Relaxed surfaces of Mo3O8 (P21/m)

Miller indices refer to the conventional cell with roughly a = 3.9 Å, b = 19.8 Å, c = 4.0 Å, beta = 90.5°. A slab's termination, or an adsorbate's site, needn't be the most stable one. Unless it was free, the lattice is the bulk crystal's, which may come from another functional.

A (001) slab with O2H added as an adsorbate (1 H, 24 Mo and 66 O atoms, net moment 1 μB), relaxed in r2SCAN+U with the first 34 atoms held:
91
Lattice="7.7304 0 0 0 19.5139 0 0 0 22.906" pbc="T T F"
O 2.902 1.19 5.951
O 6.768 1.189 5.952
O 2.904 8.569 5.952
O 6.765 8.569 5.953
O 1.089 14.636 6.021
O 4.958 14.636 6.023
Mo 2.9 1.211 7.605
Mo 6.765 1.21 7.606
Mo 2.9 8.548 7.606
Mo 6.764 8.548 7.607
Mo 1.172 14.636 7.681
Mo 5.038 14.636 7.683
O 0.966 0.78 8.047
O 4.831 0.78 8.047
O 2.891 3.131 7.991
O 6.757 3.131 7.992
O 2.891 6.626 7.991
O 6.757 6.626 7.992
O 0.965 8.979 8.047
O 4.831 8.978 8.05
O 0.997 12.706 7.968
O 4.862 12.706 7.969
O 2.949 14.637 7.983
O 6.814 14.636 7.987
O 0.997 16.567 7.969
O 4.863 16.567 7.97
O 2.899 10.583 8.119
O 6.763 10.583 8.12
O 2.899 18.689 8.119
O 6.764 18.689 8.12
O 0.919 4.879 8.402
O 4.785 4.879 8.4
Mo 2.674 4.879 8.629
Mo 6.539 4.879 8.629
Mo 0.963 10.957 8.633
Mo 4.828 10.96 8.629
Mo 0.963 18.316 8.619
Mo 4.828 18.312 8.63
O 4.953 14.638 10.029
O 2.879 1.277 10.066
O 6.733 1.278 10.064
O 2.886 8.472 10.061
O 6.743 8.47 10.057
O 2.812 4.878 10.334
O 6.675 4.877 10.335
O 0.959 10.943 10.32
O 4.82 10.96 10.322
O 0.955 18.347 10.308
O 4.82 18.309 10.326
O 1.015 14.613 10.353
Mo 6.729 8.511 11.749
Mo 4.957 14.632 11.739
Mo 2.858 1.235 11.756
Mo 6.736 1.237 11.755
Mo 2.888 8.511 11.752
O 2.977 14.588 11.916
Mo 1.123 14.489 12.079
O 6.721 14.646 12.075
O 4.792 0.834 12.257
O 0.927 0.877 12.256
O 0.938 8.84 12.274
O 4.805 8.897 12.257
O 4.831 12.824 12.322
O 4.785 16.444 12.32
O 0.899 16.607 12.307
O 2.842 2.955 12.448
O 6.694 2.955 12.448
O 0.883 4.875 12.442
O 4.745 4.867 12.444
O 2.864 10.463 12.376
O 6.748 10.463 12.368
O 0.941 12.691 12.398
O 2.803 18.776 12.391
O 6.777 18.781 12.387
O 2.856 6.787 12.457
O 6.69 6.787 12.454
Mo 2.656 4.877 12.748
Mo 6.517 4.877 12.747
Mo 0.919 18.285 12.748
Mo 0.936 10.824 12.848
Mo 4.805 10.946 12.767
Mo 4.787 18.313 12.762
O 1.823 14.82 13.953
O 0.44 14.713 14.327
O 2.735 4.868 14.409
O 6.603 4.869 14.408
O 4.812 10.941 14.423
O 0.917 18.296 14.414
O 4.796 18.345 14.413
O 0.927 10.824 14.509
H 0.396 13.822 14.717

A (001) slab with O2H added as an adsorbate (1 H, 24 Mo and 66 O atoms, net moment 1 μB), relaxed in r2SCAN+U with the first 34 atoms held:
91
Lattice="7.7304 0 0 0 19.5139 0 0 0 22.906" pbc="T T F"
O 2.902 1.19 5.951
O 6.768 1.189 5.952
O 2.904 8.569 5.952
O 6.765 8.569 5.953
O 1.089 14.636 6.021
O 4.958 14.636 6.023
Mo 2.9 1.211 7.605
Mo 6.765 1.21 7.606
Mo 2.9 8.548 7.606
Mo 6.764 8.548 7.607
Mo 1.172 14.636 7.681
Mo 5.038 14.636 7.683
O 0.966 0.78 8.047
O 4.831 0.78 8.047
O 2.891 3.131 7.991
O 6.757 3.131 7.992
O 2.891 6.626 7.991
O 6.757 6.626 7.992
O 0.965 8.979 8.047
O 4.831 8.978 8.05
O 0.997 12.706 7.968
O 4.862 12.706 7.969
O 2.949 14.637 7.983
O 6.814 14.636 7.987
O 0.997 16.567 7.969
O 4.863 16.567 7.97
O 2.899 10.583 8.119
O 6.763 10.583 8.12
O 2.899 18.689 8.119
O 6.764 18.689 8.12
O 0.919 4.879 8.402
O 4.785 4.879 8.4
Mo 2.674 4.879 8.629
Mo 6.539 4.879 8.629
Mo 0.965 10.955 8.635
Mo 4.83 10.955 8.624
Mo 0.965 18.316 8.643
Mo 4.83 18.318 8.625
O 4.769 14.562 10.038
O 2.908 1.287 10.056
O 6.766 1.286 10.053
O 2.907 8.481 10.063
O 6.776 8.482 10.057
O 2.818 4.883 10.333
O 6.681 4.883 10.334
O 4.835 10.929 10.312
O 0.973 10.968 10.322
O 0.967 18.319 10.333
O 4.833 18.331 10.317
O 1.005 14.709 10.556
Mo 2.922 1.271 11.749
Mo 6.765 1.266 11.745
Mo 6.794 8.53 11.748
Mo 4.882 14.5 11.746
Mo 2.906 8.523 11.755
O 6.566 14.784 12.075
O 0.973 0.908 12.239
O 4.843 0.893 12.247
O 4.817 12.744 12.238
O 0.98 8.884 12.258
O 4.851 8.876 12.28
Mo 1.195 14.678 12.259
O 6.734 2.981 12.44
O 0.915 4.887 12.448
O 2.917 10.464 12.387
O 6.788 10.49 12.354
O 1.12 12.772 12.414
O 3.073 14.756 12.356
O 4.81 16.616 12.358
O 2.963 18.845 12.441
O 6.726 18.82 12.426
O 2.885 2.981 12.453
O 4.777 4.9 12.451
O 2.873 6.803 12.469
O 6.75 6.804 12.453
O 1.096 16.608 12.497
Mo 2.685 4.899 12.76
Mo 6.55 4.901 12.75
Mo 0.991 10.929 12.825
Mo 4.854 10.872 12.8
Mo 4.844 18.312 12.768
Mo 0.986 18.429 12.871
O 0.186 14.659 13.989
O 2.763 4.884 14.421
O 6.635 4.887 14.411
O 4.844 18.334 14.436
O 0.951 10.871 14.479
O 4.871 10.929 14.453
O 0.965 18.547 14.527
O 1.47 14.579 14.64
H 1.578 15.48 14.985

A (001) slab with O2H added as an adsorbate (1 H, 24 Mo and 66 O atoms, net moment 1 μB), relaxed in r2SCAN+U with the first 34 atoms held:
91
Lattice="7.7304 0 0 0 19.5139 0 0 0 22.906" pbc="T T F"
O 2.902 1.19 5.951
O 6.768 1.189 5.952
O 2.904 8.569 5.952
O 6.765 8.569 5.953
O 1.089 14.636 6.021
O 4.958 14.636 6.023
Mo 2.9 1.211 7.605
Mo 6.765 1.21 7.606
Mo 2.9 8.548 7.606
Mo 6.764 8.548 7.607
Mo 1.172 14.636 7.681
Mo 5.038 14.636 7.683
O 0.966 0.78 8.047
O 4.831 0.78 8.047
O 2.891 3.131 7.991
O 6.757 3.131 7.992
O 2.891 6.626 7.991
O 6.757 6.626 7.992
O 0.965 8.979 8.047
O 4.831 8.978 8.05
O 0.997 12.706 7.968
O 4.862 12.706 7.969
O 2.949 14.637 7.983
O 6.814 14.636 7.987
O 0.997 16.567 7.969
O 4.863 16.567 7.97
O 2.899 10.583 8.119
O 6.763 10.583 8.12
O 2.899 18.689 8.119
O 6.764 18.689 8.12
O 0.919 4.879 8.402
O 4.785 4.879 8.4
Mo 2.674 4.879 8.629
Mo 6.539 4.879 8.629
Mo 0.964 10.952 8.626
Mo 4.829 10.959 8.633
Mo 0.965 18.32 8.61
Mo 4.83 18.313 8.633
O 2.915 1.285 10.063
O 6.764 1.279 10.062
O 2.912 8.467 10.057
O 6.753 8.469 10.057
O 4.76 14.634 10.077
O 2.817 4.877 10.333
O 6.68 4.877 10.334
O 0.966 10.905 10.308
O 4.831 10.975 10.327
O 4.836 18.296 10.33
O 0.966 18.39 10.297
O 1.121 14.602 10.369
Mo 2.919 8.503 11.749
Mo 6.755 8.506 11.748
Mo 2.906 1.245 11.754
Mo 6.789 1.237 11.753
Mo 5.033 14.637 11.768
O 6.77 14.66 11.883
Mo 1.243 14.419 12.086
O 1.066 16.63 12.2
O 4.848 0.839 12.257
O 0.979 0.884 12.255
O 0.968 8.817 12.269
O 4.836 8.895 12.264
O 1.027 12.621 12.312
O 4.86 12.851 12.349
O 6.737 2.955 12.446
O 0.913 4.878 12.447
O 2.899 10.447 12.376
O 6.775 10.455 12.377
O 2.978 14.639 12.359
O 4.845 16.438 12.358
O 2.867 18.798 12.388
O 6.829 18.772 12.384
O 2.881 2.959 12.459
O 4.774 4.861 12.451
O 2.895 6.782 12.461
O 6.714 6.783 12.456
Mo 0.983 18.271 12.713
Mo 2.685 4.878 12.758
Mo 6.546 4.874 12.751
Mo 4.836 10.939 12.774
Mo 4.843 18.329 12.769
Mo 0.974 10.791 12.871
O 0.474 14.862 13.881
O 2.761 4.871 14.42
O 6.633 4.864 14.411
O 4.827 10.944 14.427
O 0.992 18.206 14.383
O 4.835 18.359 14.421
O 0.97 10.766 14.526
O 1.372 14.053 14.663
H 1.916 14.731 15.092

A (001) slab (24 Mo and 64 O atoms), relaxed in r2SCAN+U with the first 34 atoms held:
88
Lattice="7.7304 0 0 0 19.5139 0 0 0 22.906" pbc="T T F"
O 2.902 1.19 5.951
O 6.768 1.189 5.952
O 2.904 8.569 5.952
O 6.765 8.569 5.953
O 1.089 14.636 6.021
O 4.958 14.636 6.023
Mo 2.9 1.211 7.605
Mo 6.765 1.21 7.606
Mo 2.9 8.548 7.606
Mo 6.764 8.548 7.607
Mo 1.172 14.636 7.681
Mo 5.038 14.636 7.683
O 0.966 0.78 8.047
O 4.831 0.78 8.047
O 2.891 3.131 7.991
O 6.757 3.131 7.992
O 2.891 6.626 7.991
O 6.757 6.626 7.992
O 0.965 8.979 8.047
O 4.831 8.978 8.05
O 0.997 12.706 7.968
O 4.862 12.706 7.969
O 2.949 14.637 7.983
O 6.814 14.636 7.987
O 0.997 16.567 7.969
O 4.863 16.567 7.97
O 2.899 10.583 8.119
O 6.763 10.583 8.12
O 2.899 18.689 8.119
O 6.764 18.689 8.12
O 0.919 4.879 8.402
O 4.785 4.879 8.4
Mo 2.674 4.879 8.629
Mo 6.539 4.879 8.629
Mo 0.962 10.962 8.634
Mo 4.828 10.962 8.635
Mo 0.963 18.31 8.633
Mo 4.828 18.311 8.633
O 2.883 1.246 10.081
O 6.749 1.249 10.08
O 2.882 8.506 10.083
O 6.749 8.507 10.083
O 1.025 14.632 10.069
O 4.893 14.63 10.072
O 2.817 4.878 10.333
O 6.679 4.878 10.333
O 0.957 11.002 10.325
O 4.823 11.006 10.326
O 0.959 18.267 10.324
O 4.823 18.268 10.325
Mo 2.879 1.202 11.773
Mo 6.744 1.202 11.772
Mo 2.878 8.55 11.774
Mo 6.744 8.55 11.775
Mo 1.169 14.631 11.773
Mo 5.035 14.632 11.776
O 2.922 14.627 12
O 6.788 14.635 12.006
O 0.942 0.822 12.286
O 4.808 0.822 12.286
O 0.942 8.929 12.29
O 4.807 8.929 12.289
O 2.846 2.945 12.438
O 6.708 2.945 12.438
O 0.893 4.874 12.42
O 4.758 4.876 12.424
O 2.844 6.807 12.44
O 6.709 6.806 12.439
O 2.876 10.535 12.36
O 6.741 10.534 12.361
O 0.948 12.885 12.41
O 4.82 12.885 12.417
O 0.954 16.38 12.408
O 4.813 16.379 12.409
O 2.876 18.732 12.358
O 6.742 18.731 12.355
Mo 2.668 4.876 12.724
Mo 6.533 4.876 12.725
Mo 0.942 10.965 12.801
Mo 4.807 10.965 12.803
Mo 0.942 18.3 12.797
Mo 4.808 18.301 12.796
O 2.749 4.875 14.385
O 6.617 4.875 14.386
O 0.94 10.948 14.455
O 4.804 10.945 14.457
O 0.937 18.32 14.451
O 4.808 18.32 14.451
